Relaxed surfaces of ZnLiIn3Bi4 (P-42m)

Miller indices refer to the conventional cell with roughly a = 6.6 Å, c = 6.6 Å. A slab's termination, or an adsorbate's site, needn't be the most stable one. Unless it was free, the lattice is the bulk crystal's, which may come from another functional.

A (001) slab (8 Bi, 6 In, 2 Li and 2 Zn atoms), relaxed in r2SCAN+rVV10 with the first 6 atoms held:
18
Lattice="6.6777 0 0 0 6.6777 0 0 0 27.6336" pbc="T T F"
Bi 5.068 1.61 12.277
Bi 1.61 5.068 12.277
Zn 0 0 13.817
In 3.339 3.339 13.817
Bi 1.61 1.61 15.356
Bi 5.068 5.068 15.356
Zn 0 0 8.109
Bi 1.836 1.836 8.686
Bi 4.842 4.842 8.686
In 3.339 0 10.451
In 0 3.339 10.451
Li 0 0 10.646
Li 0 0 17.174
In 3.339 0 17.196
In 0 3.339 17.196
In 3.339 3.339 17.77
Bi 5.148 1.53 19.069
Bi 1.53 5.148 19.069

A (110) slab (12 Bi, 9 In, 3 Li and 3 Zn atoms), relaxed in r2SCAN+rVV10 with the first 9 atoms held:
27
Lattice="6.5868 0 0 0 9.4437 0 0 0 26.3493" pbc="T T F"
In 0 0 11.952
Bi 5.047 2.446 11.952
Zn 0 4.722 11.952
Li 3.293 4.722 11.952
Bi 5.047 6.998 11.952
Bi 1.54 4.722 14.228
In 3.293 2.361 14.313
In 3.293 7.083 14.313
Bi 1.54 0 14.397
Bi 4.851 2.243 6.941
Bi 4.851 7.2 6.941
Li 3.065 0 7.122
In 6.005 4.722 7.815
Zn 6.118 0 7.859
In 3.38 2.357 9.503
In 3.38 7.087 9.503
Bi 1.624 0 9.569
Bi 1.6 4.722 9.683
Bi 5.148 2.281 16.598
Bi 5.148 7.163 16.598
Zn 0.134 0 16.778
Li 3.292 0 16.765
In 0.159 4.722 16.807
In 2.931 2.43 18.468
In 2.931 7.014 18.468
Bi 1.454 0 19.164
Bi 1.472 4.722 19.425

A (111) slab (12 Bi, 9 In, 3 Li and 3 Zn atoms), relaxed in r2SCAN+rVV10 with the first 9 atoms held:
27
Lattice="9.3796 0 0 4.6255 8.1598 0 0 0 24.0541" pbc="T T F"
Li 6.938 4.042 11.068
Bi 4.561 2.657 11.896
Bi 11.478 6.687 12.033
Bi 9.316 2.793 12.089
Bi 7.024 6.727 12.089
In 2.248 1.31 12.986
In 6.938 1.31 12.986
In 4.561 5.39 12.986
Zn 9.251 5.39 12.986
Bi 0.111 0.065 7.891
Bi 6.897 4.018 7.961
Bi 4.733 0.126 8.214
Bi 2.444 4.056 8.214
Zn 4.755 2.77 9.109
In 9.283 2.768 9.098
In 6.986 6.71 9.098
In 11.813 6.883 9.111
Li 2.418 1.409 9.764
Li 11.634 6.778 14.921
Bi 9.024 5.258 15.763
Bi 2.089 1.217 15.964
Bi 7.058 1.556 15.961
Bi 4.835 5.372 15.961
In 11.64 4.083 16.22
Zn 13.738 8.004 16.215
In 9.293 8.113 16.22
In 6.992 4.074 17.922
